Computed properties of BaTlS6I (P-6m2)

BaTlS6I was derived from BaTlO6I (P312; itself a constructed crystal) by replacing O by S.

Method
Our DFT code relaxed the cell in r2SCAN, with our DFT code's soft PAW datasets, plane waves to 500 eV, Gaussian smearing of 0.1 eV. A copy was also relaxed with the hybrid HSE06 (our DFT code) and PBEsol (our DFT code).

Computing times, on virtual CPUs of a shared AMD EPYC server
Method | k-points | One run
r2SCAN (our DFT code) | 5×5×5 | 53 s on 1 CPU
PBEsol (our DFT code) | 5×5×5 | 36 s on 1 CPU
OFR2 (VASP) | 5×5×5 | not given
r2SCAN+rVV10 (VASP) | 5×5×5 | not given
HSE06 (our DFT code) | 5×5×5 | 82 s on 4 CPUs
HISS+SOC (our DFT code) | 5×5×5 | 2.1 min on 16 CPUs
One run is the wall time to compute the 9-atom cell from scratch, at fixed geometry with those k-points, plus any analysis of its bands, orbitals and charges, which differs between methods.

An atom moved by 1.7 Å as the cell relaxed, so its bonds may not be those that it was built with. The cell's proportions changed by 33% as it relaxed. A machine-learned potential finds that this structure, once disturbed, distorts and gains at least 82 meV per atom. The formation energy's elemental references include the I2 molecule and the S8 molecule. HSE06 tends to make a metal's bands too wide and its moments too large, so a GGA is often nearer to measurement. The density of states is a broadened average over interpolated bands, and can be 20% or more from the value at the Fermi level itself.

Properties
Property | Method and value
Formation energy (eV/atom) | r2SCAN gives −0.610, HSE06 gives −0.479, PBEsol gives −0.554
Volume per atom (Å³) | r2SCAN gives 32.63, HSE06 gives 33.62, PBEsol gives 29.84
Bulk modulus (GPa) | HSE06 gives 13, PBEsol gives 21
Density of states at E_F (states/eV per atom) | r2SCAN gives 0.30, HSE06 gives 0.26, PBEsol gives 0.28

It has no band gap in r2SCAN, and the states at the Fermi level are mainly S p. It has none in HSE06 or HISS+SOC either. With 7×7×6 k-points in place of 5×5×5, r2SCAN gives a density of states at E_F of 0.26 states/eV per atom.

Stability
At 0 K, r2SCAN finds a vibration that is very soft or unstable.

Structure
data_BaTlS6I
_symmetry_space_group_name_H-M 'P-6m2'
_symmetry_Int_Tables_number 187
_cell_length_a 6.292
_cell_length_b 6.292
_cell_length_c 8.565
_cell_angle_alpha 90
_cell_angle_beta 90
_cell_angle_gamma 120
loop_
_atom_site_label
_atom_site_fract_x
_atom_site_fract_y
_atom_site_fract_z
S1 0.3385 0.1692 0.3861
I1 0.6667 0.3333 0
Ba1 0.3333 0.6667 0.5
Tl1 0 0 0